Relaxed point defects in Ba2HfPdO6 (Fm-3m)

Each is one defect in a periodic cell, named by the atoms that it adds and removes. Nearby atoms may have rearranged, and its site needn't be the most stable one. Unless it was free, the lattice is the bulk crystal's, which may come from another functional.

One O vacancy (Ba12Hf6O35Pd6), relaxed in r2SCAN+rVV10:
59
Lattice="8.1411 -4.0706 4.0706 -4.0706 4.0706 8.1411 -16.2823 4.0706 20.3528" pbc="T T T"
O 0.108 0.003 2.026
O 4.074 -2.054 4.076
Pd 0.019 0.001 4.06
O -0.015 -0.009 6.062
Ba -2.03 1.983 6.052
O 4.071 -2.005 8.139
O -2.067 -0.053 8.117
Hf -0.021 0.008 8.132
O -3.963 2.045 8.138
O 2.055 0.029 8.168
Ba 2.017 -2.049 10.148
O 0.003 -0.005 10.195
Ba -2.02 2 10.212
Ba -6.135 1.961 10.251
Hf -4.04 0.002 12.21
O -1.951 0.003 12.209
Pd -0.002 0.004 12.208
O 2.017 0.002 12.21
Hf 3.923 0.002 12.209
O -8.268 2.026 12.209
O -4.015 2.076 12.204
O -6.079 4.04 12.174
O 0.004 0.007 14.213
Ba -6.12 1.988 14.203
O -4.022 -0.002 14.279
Ba -2.034 2.055 14.258
O -8.143 4.081 14.268
Pd -4.059 -0.005 16.279
Hf -0.015 -0.016 16.273
O -2.068 0.052 16.294
O -4.083 1.992 16.274
O -8.156 2.08 16.292
O -10.15 4.108 16.313
Pd -8.122 4.081 16.281
O -4.07 0.002 18.288
Ba -6.104 2.024 18.298
O -12.339 4.074 18.327
O -8.085 4.079 18.277
Ba -10.19 2.08 18.364
O -6.139 -0.012 20.301
O -4.066 2.069 20.346
O -10.048 4.076 20.348
Hf -4.085 0.009 20.368
O -8.092 2.004 20.354
Pd -12.434 4.071 20.352
Ba -10.214 2.115 22.309
Ba -6.1 2.075 22.348
O -12.337 4.077 22.384
Ba -14.242 6.16 22.44
O -8.038 2.026 24.424
O -10.156 4.044 24.394
Hf -12.232 4.08 24.416
O -16.284 6.085 24.413
O -14.279 4.095 24.476
Ba -10.194 2.063 26.473
O -12.224 4.079 26.502
Pd -12.2 4.074 28.499
O -16.407 6.11 28.488
O -12.108 4.07 30.538
